Relaxed structures from a DFT study of these cases:
- tetrakis(dimethylamido)zirconium adsorbed on a full inhibitor layer of bis(dimethylamino)dimethylsilane (bound by SiMe2(NMe2)2 + H* → SiC4H12N* + C2H7N; 2.1 per nm²) on amorphous SiO2 with 4.1 OH per nm²
- the reaction O-H* + Zr(NMe2)4 → O-Zr(NMe2)3* + HNMe2 (Zr(NMe2)4 = tetrakis(dimethylamido)zirconium) at a full inhibitor layer of bis(dimethylamino)dimethylsilane (bound by SiMe2(NMe2)2 + H* → SiC4H12N* + C2H7N; 2.1 per nm²) on amorphous SiO2 with 4.1 OH per nm²
- the reaction O-[C4H12NSi]* + Zr(NMe2)4 → O-Zr(NMe2)3* + [C4H12NSi]NMe2 (Zr(NMe2)4 = tetrakis(dimethylamido)zirconium) at a full inhibitor layer of bis(dimethylamino)dimethylsilane (bound by SiMe2(NMe2)2 + H* → SiC4H12N* + C2H7N; 2.1 per nm²) on amorphous SiO2 with 4.1 OH per nm²
- tetrakis(dimethylamido)zirconium adsorbed on a full inhibitor layer of bis(dimethylamino)dimethylsilane (bound by SiMe2(NMe2)2 + H* → SiC4H12N* + C2H7N; 2.1 per nm²), less one molecule per cell, on amorphous SiO2 with 4.1 OH per nm²
- the reaction O-[C4H12NSi]* + Zr(NMe2)4 → O-Zr(NMe2)3* + [C4H12NSi]NMe2 (Zr(NMe2)4 = tetrakis(dimethylamido)zirconium) at a full inhibitor layer of bis(dimethylamino)dimethylsilane (bound by SiMe2(NMe2)2 + H* → SiC4H12N* + C2H7N; 2.1 per nm²), less one molecule per cell, on amorphous SiO2 with 4.1 OH per nm²
- the reaction O-H* + Zr(NMe2)4 → O-Zr(NMe2)3* + HNMe2 (Zr(NMe2)4 = tetrakis(dimethylamido)zirconium) at a full inhibitor layer of bis(dimethylamino)dimethylsilane (bound by SiMe2(NMe2)2 + H* → SiC4H12N* + C2H7N; 2.1 per nm²), less one molecule per cell, on amorphous SiO2 with 4.1 OH per nm²

They can include metastable forms and reference structures, such as a clean host or a free molecule. Learned potentials proposed many of the starting structures, and made any amorphous part.

A slab (C16H58N6O60Si31Zr), relaxed in r2SCAN+rVV10 with the first 34 atoms held:
172
Lattice="12.0481 0 0 -0.1842 12.0409 0 0 0 30" pbc="T T F"
H 6.495 8.504 6
H 1.397 2.37 6.221
H 5.891 4.253 6.189
H 11.44 11.547 6.236
O 0.269 11.591 6.618
O 0.771 2.226 6.933
O 8.161 3.645 7.092
H 10.633 4.226 7.212
Si 6.606 3.958 7.436
Si 6.571 8.685 7.449
Si 0.771 0.764 7.654
O 7.192 10.182 7.744
H 2.94 4.14 7.884
Si 9.444 3.98 8.027
O 5.941 2.668 8.148
O 7.549 7.546 8.092
O 5.076 8.57 8.086
O 2.237 0.405 8.21
O 6.488 5.182 8.481
O 9.145 0.083 8.704
O 11.695 0.874 8.784
O 9.067 5.368 8.81
O 3.884 10.753 8.875
O 9.703 2.679 8.951
Si 7.654 6.183 8.968
Si 7.948 10.878 9.001
Si 3.326 0.06 9.346
Si 10.2 1.178 9.301
Si 4.285 9.267 9.312
O 8.806 9.659 9.647
O 2.968 8.441 9.835
O 6.863 11.426 10.101
O 5.329 9.28 10.562
O 2.308 11.819 10.685
Si 3.02 4.294 9.33
O 3.017 5.889 9.466
O 4.473 1.164 9.662
Si 5.365 2.515 9.661
O 4.389 3.747 9.992
O 1.813 3.58 10.143
O 7.319 6.453 10.526
Si 2.849 7.022 10.574
O 6.564 2.635 10.76
O 10.342 1.078 10.9
Si 9.183 9.488 11.226
O 1.401 6.789 11.273
O 11.748 3.255 11.543
O 10.655 10.032 11.533
O 4.129 7.036 11.585
Si 1.318 3.304 11.664
O 9.005 7.974 11.739
Si 7.084 11.497 11.705
O 9.071 3.164 11.835
Si 10.491 2.322 11.924
Si 4.967 8.403 11.92
O 7.957 0.866 12.027
Si 7.602 2.432 11.985
Si 7.665 7.089 11.967
Si 2.001 0.276 12.142
O 8.141 10.356 12.109
O 1.97 1.913 12.217
O 0.314 11.81 12.365
O 6.401 7.963 12.521
O 1.722 4.575 12.621
Si 1.177 6.115 12.738
O 5.83 11.365 12.714
Si 11.401 10.616 12.845
O 3.993 9.255 12.879
O 7.968 5.974 13.076
O 2.735 11.599 13.268
O 10.764 1.812 13.412
O 11.722 6.094 13.351
O 0.216 9.36 13.388
O 7.052 2.814 13.455
H 9.307 3.861 13.581
O 1.941 7.184 13.711
H 4.916 5.726 13.944
O 10.35 11.265 13.917
Si 3.365 10.274 13.974
Si 1.139 8.461 14.375
H 7.992 10.475 14.442
Si 5.925 11.364 14.372
Si 10.274 0.737 14.531
O 9.292 4.207 14.484
Si 8.576 5.665 14.547
O 8.701 1.054 14.752
Si 7.338 1.939 14.83
H 4.8 4.2 14.819
O 6.155 0.839 14.902
H 1.003 2.573 14.927
C 4.71 5.284 14.923
Si 11.325 6.422 14.924
O 2.285 9.475 14.896
O 7.14 10.434 14.887
O 4.554 10.741 14.945
O 9.738 6.735 14.952
H 2.351 3.689 15.175
H 3.675 5.53 15.171
O 0.113 7.75 15.41
H 6.064 8.293 15.361
C 1.601 3.083 15.686
O 7.449 5.626 15.684
O 11.116 0.868 15.878
O 11.709 5.192 15.865
O 7.221 2.839 16.15
H 7.469 3.774 16.101
Si 5.88 5.979 16.184
H 9.984 9.768 16.178
H 2.131 2.315 16.256
C 5.769 7.819 16.299
H 11.123 1.74 16.383
H 4.745 8.128 16.524
Si 0.509 4.117 16.766
H 7.323 0.021 17.078
H 4.269 3.777 17.13
H 6.415 8.234 17.075
H 10.161 8.261 17.089
C 9.77 9.286 17.145
H 9.711 4.299 17.175
H 8.678 9.218 17.237
H -0.081 10.849 17.197
N 11.369 3.042 17.493
H 2.21 5.712 17.584
N 5.655 5.244 17.708
C 10.104 3.631 17.941
H 5.457 10.449 17.895
C 4.928 4.017 17.964
C 1.443 5.084 18.047
H 0.263 9.306 18.005
C 7.595 0.209 18.124
H 8.666 0.472 18.123
H 9.367 2.842 18.113
H 5.602 3.165 18.113
C 11.755 10.252 18.097
H 0.8 1.7 18.184
N 10.34 10.02 18.257
H 7.049 1.105 18.458
C 11.918 2.154 18.528
H 0.769 5.742 18.602
H 7.065 6.538 18.589
H 11.213 1.343 18.737
H 1.947 4.434 18.764
C 6.527 5.613 18.807
H 4.31 4.126 18.864
H 10.221 4.198 18.876
C 5.785 10.669 18.922
H 7.275 4.831 19.011
H 0.105 10.793 18.959
N 7.161 11.097 18.964
H 5.107 11.441 19.317
H 0.063 2.689 19.468
H 5.649 9.764 19.519
H 5.955 5.772 19.73
H 9.99 7.36 19.691
Zr 8.96 10.451 19.708
H 8.644 6.556 20.524
H 8.562 1.438 20.646
C 9.368 7.384 20.589
N 8.713 8.662 20.705
N 9.725 11.907 20.961
H 10.194 1.958 21.109
C 9.422 1.189 21.272
H 10.014 7.17 21.456
H 11.201 10.524 21.532
H 11.918 0.17 21.568
H 7.008 7.999 21.778
C 7.828 8.73 21.848
C 10.876 11.546 21.76
H 7.365 9.724 21.922
H 9.106 1.273 22.323
H 8.354 8.545 22.798
H 10.665 11.589 22.839

A slab (C16H58N6O60Si31Zr), relaxed in r2SCAN+rVV10 with the first 34 atoms held:
172
Lattice="12.0481 0 0 -0.1842 12.0409 0 0 0 30" pbc="T T F"
H 6.495 8.504 6
H 1.397 2.37 6.221
H 5.891 4.253 6.189
H 11.44 11.547 6.236
O 0.269 11.591 6.618
O 0.771 2.226 6.933
O 8.161 3.645 7.092
H 10.633 4.226 7.212
Si 6.606 3.958 7.436
Si 6.571 8.685 7.449
Si 0.771 0.764 7.654
O 7.192 10.182 7.744
H 2.94 4.14 7.884
Si 9.444 3.98 8.027
O 5.941 2.668 8.148
O 7.549 7.546 8.092
O 5.076 8.57 8.086
O 2.237 0.405 8.21
O 6.488 5.182 8.481
O 9.145 0.083 8.704
O 11.695 0.874 8.784
O 9.067 5.368 8.81
O 3.884 10.753 8.875
O 9.703 2.679 8.951
Si 7.654 6.183 8.968
Si 7.948 10.878 9.001
Si 3.326 0.06 9.346
Si 10.2 1.178 9.301
Si 4.285 9.267 9.312
O 8.806 9.659 9.647
O 2.968 8.441 9.835
O 6.863 11.426 10.101
O 5.329 9.28 10.562
O 2.308 11.819 10.685
Si 3.023 4.295 9.329
O 3.018 5.89 9.466
O 4.472 1.164 9.661
Si 5.366 2.512 9.663
O 4.392 3.747 9.991
O 1.815 3.583 10.142
O 7.317 6.456 10.524
Si 2.848 7.022 10.574
O 6.553 2.617 10.777
O 10.339 1.08 10.899
Si 9.188 9.484 11.223
O 1.397 6.793 11.266
O 11.734 3.266 11.515
O 10.655 10.042 11.525
O 4.127 7.034 11.586
Si 1.304 3.308 11.656
O 9.011 7.97 11.733
Si 7.088 11.487 11.709
O 9.054 3.164 11.832
Si 10.48 2.335 11.909
Si 4.967 8.4 11.918
O 7.968 0.852 12.037
Si 7.595 2.414 12
Si 7.666 7.091 11.964
Si 2.005 0.282 12.142
O 8.142 10.343 12.109
O 1.958 1.92 12.216
O 0.321 11.81 12.366
O 6.404 7.967 12.515
O 1.69 4.578 12.622
Si 1.155 6.122 12.729
O 5.846 11.351 12.734
Si 11.4 10.622 12.839
O 3.987 9.26 12.865
O 7.975 5.975 13.068
O 11.693 6.127 13.331
O 2.748 11.613 13.268
O 10.766 1.835 13.397
O 0.204 9.357 13.377
O 7.055 2.77 13.48
H 9.294 3.866 13.583
O 1.925 7.178 13.71
O 10.354 11.28 13.91
Si 3.367 10.276 13.965
Si 1.13 8.463 14.364
H 7.987 10.375 14.436
Si 5.949 11.313 14.393
Si 10.32 0.76 14.527
O 9.281 4.216 14.484
Si 8.567 5.672 14.544
O 8.758 1.078 14.821
Si 7.361 1.917 14.867
Si 11.308 6.44 14.909
O 2.275 9.481 14.876
O 7.137 10.332 14.886
O 4.559 10.712 14.948
O 6.224 0.77 14.958
O 9.72 6.751 14.965
H 1.386 2.718 15.075
H 4.474 6.127 15.14
H 5.212 7.726 15.063
H 2.508 4.064 15.3
O 0.097 7.765 15.406
O 7.415 5.628 15.656
C 4.897 6.932 15.746
O 11.248 0.888 15.82
C 1.857 3.361 15.824
O 11.703 5.194 15.823
H 7.3 3.803 16.064
O 7.198 2.844 16.164
H 11.305 1.757 16.329
H 2.493 2.73 16.449
H 4.107 7.343 16.38
H 10.875 10.456 16.398
Si 6.375 6.397 16.73
H 7.48 8.579 16.657
Si 0.56 4.248 16.807
H 9.874 9.117 17.012
H 9.735 4.096 17.053
H 4.099 4.742 17.111
H 1.142 11.39 17.125
C 10.65 9.847 17.283
H 2.662 10.491 17.319
H 9.303 0.061 17.426
C 7.327 7.823 17.431
N 11.511 3.038 17.452
H 11.559 9.258 17.497
H 5.099 3.368 17.614
H 1.966 6.064 17.706
H 2.748 0.136 17.834
C 10.167 3.477 17.838
H 8.31 7.515 17.792
C 1.998 11.231 17.788
C 4.801 4.394 17.868
N 5.945 5.282 17.948
H 9.519 2.606 17.971
H 8.204 10.72 18.042
C 1.253 5.353 18.131
H 1.052 1.873 18.225
H 6.791 8.294 18.258
C 9.051 11.387 18.259
N 10.278 10.652 18.431
C 0.049 2.199 18.507
H 11.488 1.299 18.646
H 0.455 5.937 18.599
H 7.277 3.864 18.785
H 10.174 4.044 18.78
H 4.272 4.369 18.829
H 1.771 4.797 18.916
C 6.891 4.875 18.971
H 7.739 5.561 19.012
N 1.562 10.813 19.101
H 8.82 11.947 19.168
H 0.105 2.728 19.467
H 9.628 8.071 19.599
H 10.604 6.594 19.732
H 3.369 9.847 19.671
Zr 11.733 10.335 19.815
H 6.414 4.875 19.959
C 2.677 10.635 20.007
H 3.263 11.561 20.115
C 10.347 7.545 20.232
N 11.509 8.369 20.471
H 0.789 6.766 20.89
H 2.326 10.364 21.01
H 1.097 0.885 21.089
H 9.834 7.275 21.17
C 0.413 7.703 21.331
N 11.414 11.56 21.446
H 1.282 8.34 21.523
C 0.315 0.685 21.825
H 11.73 1.583 21.898
H 9.844 10.346 22.135
H -0.028 7.446 22.308
C 10.392 11.248 22.423
H 9.845 0.024 22.525
H 0.799 0.555 22.807
H 10.822 11.07 23.421

A slab (C8H34N2O60Si31), relaxed in r2SCAN+rVV10 with the first 34 atoms held:
135
Lattice="12.0481 0 0 -0.1842 12.0409 0 0 0 27.5" pbc="T T F"
H 6.495 8.504 6
H 1.397 2.37 6.221
H 5.891 4.253 6.189
H 11.44 11.547 6.235
O 0.269 11.591 6.618
O 0.771 2.226 6.933
O 8.161 3.645 7.092
H 10.633 4.226 7.212
Si 6.606 3.958 7.436
Si 6.571 8.685 7.449
Si 0.771 0.764 7.654
O 7.192 10.182 7.743
H 2.94 4.14 7.884
Si 9.444 3.98 8.027
O 5.941 2.668 8.148
O 7.549 7.546 8.092
O 5.076 8.57 8.086
O 2.237 0.405 8.21
O 6.488 5.182 8.481
O 9.145 0.083 8.704
O 11.695 0.874 8.784
O 9.067 5.368 8.81
O 3.884 10.753 8.875
O 9.703 2.679 8.951
Si 7.654 6.183 8.968
Si 7.948 10.878 9
Si 3.326 0.06 9.347
Si 10.2 1.178 9.301
Si 4.285 9.267 9.312
O 8.806 9.659 9.647
O 2.968 8.441 9.835
O 6.863 11.426 10.101
O 5.329 9.28 10.562
O 2.308 11.819 10.685
Si 3.018 4.295 9.33
O 3.01 5.889 9.472
O 4.473 1.164 9.662
Si 5.365 2.515 9.663
O 4.388 3.747 9.991
O 1.811 3.581 10.144
O 7.317 6.455 10.524
Si 2.847 7.024 10.578
O 6.558 2.634 10.772
O 10.341 1.075 10.899
Si 9.186 9.486 11.224
O 1.401 6.801 11.281
O 11.742 3.254 11.54
O 10.658 10.031 11.522
O 4.13 7.036 11.585
Si 1.312 3.306 11.663
O 9.007 7.972 11.737
Si 7.085 11.493 11.707
O 9.068 3.159 11.839
Si 10.489 2.317 11.924
Si 4.967 8.404 11.92
O 7.964 0.86 12.022
Si 7.601 2.423 11.992
Si 7.666 7.09 11.965
Si 2.003 0.28 12.141
O 8.143 10.351 12.109
O 1.97 1.917 12.217
O 0.315 11.814 12.356
O 6.402 7.964 12.518
O 1.702 4.579 12.622
Si 1.163 6.121 12.741
O 5.838 11.366 12.725
Si 11.412 10.611 12.831
O 3.991 9.257 12.876
O 7.967 5.972 13.07
O 11.702 6.119 13.343
O 2.737 11.604 13.268
O 10.77 1.803 13.409
O 0.239 9.354 13.352
O 7.062 2.785 13.472
H 9.305 3.863 13.571
O 1.932 7.172 13.731
H 5.015 5.641 13.787
O 10.368 11.247 13.914
Si 3.364 10.276 13.973
Si 1.136 8.466 14.37
H 7.978 10.409 14.41
Si 5.936 11.342 14.385
Si 10.298 0.719 14.527
O 9.309 4.215 14.471
Si 8.572 5.662 14.542
H 4.813 4.127 14.664
O 8.726 1.027 14.758
Si 7.363 1.909 14.846
C 4.738 5.212 14.754
O 6.184 0.808 14.939
H 0.986 2.634 14.878
H 3.694 5.481 14.931
Si 11.307 6.448 14.917
O 2.282 9.478 14.893
O 7.139 10.39 14.88
O 4.552 10.736 14.946
O 9.717 6.742 14.965
H 2.364 3.707 15.142
H 6.011 8.23 15.301
O 0.082 7.785 15.401
C 1.599 3.114 15.645
O 7.431 5.602 15.667
O 11.157 0.855 15.863
O 11.712 5.219 15.852
H 7.483 3.756 16.101
Si 5.828 5.906 16.083
H 2.106 2.32 16.198
O 7.263 2.815 16.162
C 5.669 7.741 16.215
H 11.173 1.731 16.355
H 4.627 8.027 16.379
Si 0.519 4.144 16.74
H 4.155 3.702 16.919
H 6.26 8.162 17.031
H 9.709 4.255 17.097
N 11.394 3.054 17.463
N 5.546 5.129 17.578
H 2.245 5.705 17.58
C 4.804 3.899 17.772
H 5.468 3.036 17.896
C 10.097 3.596 17.871
H 9.381 2.782 18.009
C 1.444 5.111 18.029
H 0.869 1.797 18.214
C 11.946 2.192 18.514
H 0.767 5.801 18.54
H 6.957 6.361 18.537
H 11.282 1.339 18.679
H 4.173 3.979 18.665
C 6.395 5.443 18.712
H 10.164 4.158 18.813
H 1.9 4.466 18.781
H 7.119 4.638 18.908
H 0.015 2.727 19.466
H 5.798 5.581 19.622

A slab (C8H34N2O60Si31), relaxed in r2SCAN+rVV10 with the first 34 atoms held:
135
Lattice="12.0481 0 0 -0.1842 12.0409 0 0 0 27.5" pbc="T T F"
H 6.495 8.504 6
H 1.397 2.37 6.221
H 5.891 4.253 6.189
H 11.44 11.547 6.235
O 0.269 11.591 6.618
O 0.771 2.226 6.933
O 8.161 3.645 7.092
H 10.633 4.226 7.212
Si 6.606 3.958 7.436
Si 6.571 8.685 7.449
Si 0.771 0.764 7.654
O 7.192 10.182 7.743
H 2.94 4.14 7.884
Si 9.444 3.98 8.027
O 5.941 2.668 8.148
O 7.549 7.546 8.092
O 5.076 8.57 8.086
O 2.237 0.405 8.21
O 6.488 5.182 8.481
O 9.145 0.083 8.704
O 11.695 0.874 8.784
O 9.067 5.368 8.81
O 3.884 10.753 8.875
O 9.703 2.679 8.951
Si 7.654 6.183 8.968
Si 7.948 10.878 9
Si 3.326 0.06 9.347
Si 10.2 1.178 9.301
Si 4.285 9.267 9.312
O 8.806 9.659 9.647
O 2.968 8.441 9.835
O 6.863 11.426 10.101
O 5.329 9.28 10.562
O 2.308 11.819 10.685
Si 3.018 4.295 9.33
O 3.01 5.89 9.471
O 4.473 1.164 9.662
Si 5.365 2.515 9.663
O 4.388 3.748 9.991
O 1.811 3.581 10.144
O 7.318 6.455 10.525
Si 2.847 7.024 10.578
O 6.558 2.634 10.772
O 10.342 1.076 10.899
Si 9.186 9.486 11.224
O 1.401 6.8 11.282
O 11.742 3.254 11.54
O 10.658 10.032 11.522
O 4.13 7.036 11.584
Si 1.312 3.306 11.663
O 9.007 7.973 11.736
Si 7.086 11.493 11.707
O 9.068 3.159 11.838
Si 10.489 2.318 11.923
Si 4.967 8.403 11.92
O 7.964 0.861 12.022
Si 7.601 2.424 11.992
Si 7.666 7.09 11.965
Si 2.004 0.28 12.141
O 8.143 10.351 12.109
O 1.97 1.917 12.217
O 0.316 11.814 12.357
O 6.403 7.964 12.518
O 1.703 4.579 12.623
Si 1.165 6.121 12.742
O 5.838 11.365 12.725
Si 11.412 10.611 12.832
O 3.992 9.257 12.877
O 7.968 5.972 13.07
O 11.704 6.118 13.345
O 2.738 11.604 13.268
O 10.769 1.803 13.409
O 0.239 9.355 13.352
O 7.063 2.787 13.472
H 9.306 3.863 13.571
O 1.933 7.173 13.732
H 5.006 5.643 13.801
O 10.367 11.248 13.915
Si 3.365 10.276 13.973
Si 1.136 8.466 14.37
H 7.983 10.418 14.417
Si 5.936 11.343 14.385
Si 10.297 0.719 14.527
O 9.311 4.215 14.471
Si 8.573 5.662 14.542
H 4.808 4.131 14.682
O 8.725 1.028 14.758
Si 7.362 1.911 14.845
C 4.735 5.216 14.771
O 6.183 0.81 14.938
H 0.986 2.634 14.881
Si 11.309 6.448 14.919
O 2.282 9.479 14.893
O 7.14 10.393 14.882
O 4.554 10.736 14.946
H 3.692 5.487 14.953
O 9.718 6.743 14.966
H 2.362 3.709 15.146
H 6.012 8.231 15.298
O 0.084 7.786 15.402
C 1.598 3.114 15.648
O 7.434 5.601 15.667
O 11.156 0.855 15.864
O 11.712 5.221 15.856
H 7.482 3.756 16.101
Si 5.833 5.911 16.092
H 2.105 2.321 16.202
O 7.263 2.816 16.162
C 5.68 7.747 16.219
H 11.169 1.73 16.355
H 4.641 8.036 16.395
Si 0.517 4.143 16.744
H 4.151 3.721 16.948
H 6.283 8.169 17.025
H 9.707 4.259 17.1
N 11.39 3.055 17.465
N 5.561 5.138 17.591
H 2.232 5.716 17.587
C 4.813 3.912 17.792
H 5.473 3.045 17.907
C 10.094 3.601 17.874
H 9.377 2.788 18.015
C 1.443 5.106 18.035
H 0.86 1.789 18.212
C 11.94 2.191 18.516
H 6.987 6.364 18.533
H 0.763 5.779 18.564
H 11.271 1.344 18.686
H 4.195 3.995 18.694
C 6.422 5.448 18.715
H 10.163 4.165 18.815
H 1.915 4.455 18.772
H 7.144 4.64 18.905
H 0.018 2.727 19.466
H 5.836 5.592 19.631

A slab (C16H58N6O60Si31Zr), relaxed in r2SCAN+rVV10 with the first 34 atoms held:
172
Lattice="12.0481 0 0 -0.1842 12.0409 0 0 0 30" pbc="T T F"
H 6.495 8.504 6
H 1.397 2.37 6.221
H 5.891 4.253 6.189
H 11.44 11.547 6.236
O 0.269 11.591 6.618
O 0.771 2.226 6.933
O 8.161 3.645 7.092
H 10.633 4.226 7.212
Si 6.606 3.958 7.436
Si 6.571 8.685 7.449
Si 0.771 0.764 7.654
O 7.192 10.182 7.744
H 2.94 4.14 7.884
Si 9.444 3.98 8.027
O 5.941 2.668 8.148
O 7.549 7.546 8.092
O 5.076 8.57 8.086
O 2.237 0.405 8.21
O 6.488 5.182 8.481
O 9.145 0.083 8.704
O 11.695 0.874 8.784
O 9.067 5.368 8.81
O 3.884 10.753 8.875
O 9.703 2.679 8.951
Si 7.654 6.183 8.968
Si 7.948 10.878 9.001
Si 3.326 0.06 9.346
Si 10.2 1.178 9.301
Si 4.285 9.267 9.312
O 8.806 9.659 9.647
O 2.968 8.441 9.835
O 6.863 11.426 10.101
O 5.329 9.28 10.562
O 2.308 11.819 10.685
Si 3.016 4.3 9.337
O 2.995 5.894 9.488
O 4.474 1.166 9.665
Si 5.37 2.517 9.667
O 4.392 3.752 9.99
O 1.814 3.599 10.172
O 7.302 6.472 10.514
Si 2.839 7.03 10.596
O 6.563 2.637 10.782
O 10.342 1.069 10.9
Si 9.197 9.478 11.216
O 1.408 6.806 11.332
O 10.679 10.019 11.466
O 11.752 3.232 11.564
O 4.133 7.04 11.59
Si 1.318 3.313 11.691
O 9.008 7.968 11.74
Si 7.1 11.49 11.704
O 9.089 3.146 11.862
Si 4.968 8.408 11.92
O 7.972 0.857 12.022
Si 10.503 2.29 11.951
Si 7.617 2.422 11.998
Si 7.658 7.092 11.954
Si 2.015 0.298 12.137
O 8.159 10.347 12.106
O 2.004 1.933 12.231
O 0.314 11.857 12.325
O 6.407 7.977 12.52
O 1.68 4.582 12.669
O 5.858 11.358 12.729
Si 1.151 6.126 12.793
Si 11.439 10.618 12.763
O 3.989 9.262 12.871
O 7.931 5.935 13.026
O 0.337 9.391 13.227
O 2.752 11.615 13.257
O 10.788 1.772 13.436
O 11.685 6.131 13.395
O 7.084 2.769 13.488
H 9.387 3.891 13.628
H 4.971 5.586 13.591
O 1.913 7.177 13.791
O 10.366 11.204 13.839
Si 3.373 10.289 13.965
Si 1.134 8.522 14.338
H 7.939 10.288 14.294
H 4.965 4.026 14.402
Si 5.96 11.328 14.385
Si 10.337 0.657 14.538
O 9.32 4.27 14.514
C 4.748 5.087 14.537
Si 8.527 5.687 14.513
H 3.675 5.197 14.713
O 8.756 0.995 14.773
Si 7.401 1.885 14.848
Si 11.222 6.587 14.917
O 9.619 6.847 14.877
O 2.287 9.507 14.891
O 7.174 10.38 14.874
O 4.574 10.726 14.938
O 6.217 0.788 14.963
H 5.88 8.181 15.162
O -0.022 7.961 15.326
O 7.364 5.614 15.619
H 3.012 0.048 15.934
O 11.128 0.716 15.898
H 1.689 1.227 15.856
Si 5.718 5.847 15.921
O 11.595 5.482 16.008
C 5.483 7.677 16.045
H 7.489 3.75 16.091
H 4.421 7.923 16.129
O 7.342 2.796 16.173
H 9.6 10.136 16.361
C 2.313 0.641 16.534
H 4.199 3.504 16.548
H 5.993 8.113 16.906
H 10.13 8.561 16.941
H 1.529 3.225 17.008
H 2.457 6.04 16.966
H 2.939 1.339 17.118
H 9.375 1.655 17.108
H 11.853 2.872 17.051
H 9.419 5.932 17.345
C 9.73 9.528 17.263
H 8.05 11.688 17.314
N 5.331 5.062 17.388
H 2.66 10.212 17.429
N 1.319 11.844 17.385
C 4.594 3.822 17.512
Si 0.183 5.234 17.506
C 0.605 3.429 17.551
C 1.71 6.277 17.73
H 1.471 7.341 17.658
H 8.727 9.349 17.684
Zr 11.362 12.039 17.833
H 5.23 3.011 17.892
N 9.394 1.253 18.042
C 8.221 0.366 18.134
H 7.288 0.938 18.082
C 2.138 10.897 18.113
H 3.748 3.941 18.203
N 10.611 10.174 18.214
C 9.632 5.924 18.412
H 6.444 6.435 18.527
H 0.722 3.05 18.568
C 5.847 5.531 18.657
N 11.031 5.662 18.661
H 2.186 6.106 18.699
H 2.908 11.4 18.72
H 8.349 2.943 18.773
H 9.333 6.899 18.819
H 1.526 10.295 18.791
H 10.127 3.035 18.889
H 8.989 5.165 18.879
C 9.263 2.376 18.98
H 11.364 8.371 19.009
H 6.488 4.774 19.131
H 8.069 11.858 19.076
C 10.899 9.313 19.338
H 5.033 5.759 19.359
H 1.898 1.27 19.523
N 11.999 0.554 19.807
H 9.981 9.047 19.887
H 9.218 1.998 19.999
H 11.575 9.807 20.038
C 11.345 5.571 20.071
H 0.358 5.364 20.223
C 1.165 1.141 20.32
H 9.95 11.93 20.524
H 10.777 4.767 20.563
H 11.112 6.508 20.594
H 0.986 2.128 20.784
C 11.058 0.35 20.886
H 1.62 0.511 21.102
H 10.792 1.287 21.403
H 11.29 11.72 21.656
